Relaxed structures from a DFT study of Ruddlesden-Popper Sr2TiO4 with 1 Hf for Ti in 4 formula units; stress-free

They can include metastable forms, forms that only their symmetry keeps from distorting, and reference structures, such as a clean host or a free molecule. Many lattices were held, and may come from another functional. Learned potentials proposed many of the starting structures, and made any amorphous part.

A crystal, started in the Ruddlesden–Popper n = 1 structure (HfSr8Ti3O16), relaxed in PBEsol with the lattice free:
{"group": "P4/m", "cell": {"a": 5.528, "c": 12.632}, "sites": [["Hf", "1d", 0.5, 0.5, 0.5], ["O", "2g", 0, 0, 0.3403], ["O", "2h", 0.5, 0.5, 0.334], ["O", "4i", 0, 0.5, 0.1559], ["O", "4j", 0.2497, 0.7502, 0], ["O", "4k", 0.2059, 0.2798, 0.5], ["Sr", "2g", 0, 0, 0.1435], ["Sr", "2h", 0.5, 0.5, 0.1414], ["Sr", "4i", 0, 0.5, 0.3489], ["Ti", "1b", 0, 0, 0.5], ["Ti", "2e", 0, 0.5, 0]]}

A crystal, started in the Ruddlesden–Popper n = 1 structure (HfSr8Ti3O16), relaxed in r2SCAN+rVV10 with the lattice free:
{"group": "P4/m", "cell": {"a": 5.536, "c": 12.67}, "sites": [["Hf", "1d", 0.5, 0.5, 0.5], ["O", "2g", 0, 0, 0.3405], ["O", "2h", 0.5, 0.5, 0.3345], ["O", "4i", 0, 0.5, 0.1557], ["O", "4j", 0.2497, 0.7502, 0], ["O", "4k", 0.2107, 0.2752, 0.5], ["Sr", "2g", 0, 0, 0.1438], ["Sr", "2h", 0.5, 0.5, 0.1418], ["Sr", "4i", 0, 0.5, 0.3492], ["Ti", "1b", 0, 0, 0.5], ["Ti", "2e", 0, 0.5, 0]]}

A crystal, started in the Ruddlesden–Popper n = 1 structure (HfSr8Ti3O16), relaxed in LDA with the lattice free:
{"group": "P4/m", "cell": {"a": 5.47, "c": 12.53}, "sites": [["Hf", "1d", 0.5, 0.5, 0.5], ["O", "2g", 0, 0, 0.34], ["O", "2h", 0.5, 0.5, 0.3337], ["O", "4i", 0, 0.5, 0.156], ["O", "4j", 0.2496, 0.7502, 0], ["O", "4k", 0.2026, 0.2827, 0.5], ["Sr", "2g", 0, 0, 0.1436], ["Sr", "2h", 0.5, 0.5, 0.1413], ["Sr", "4i", 0, 0.5, 0.3485], ["Ti", "1b", 0, 0, 0.5], ["Ti", "2e", 0, 0.5, 0]]}
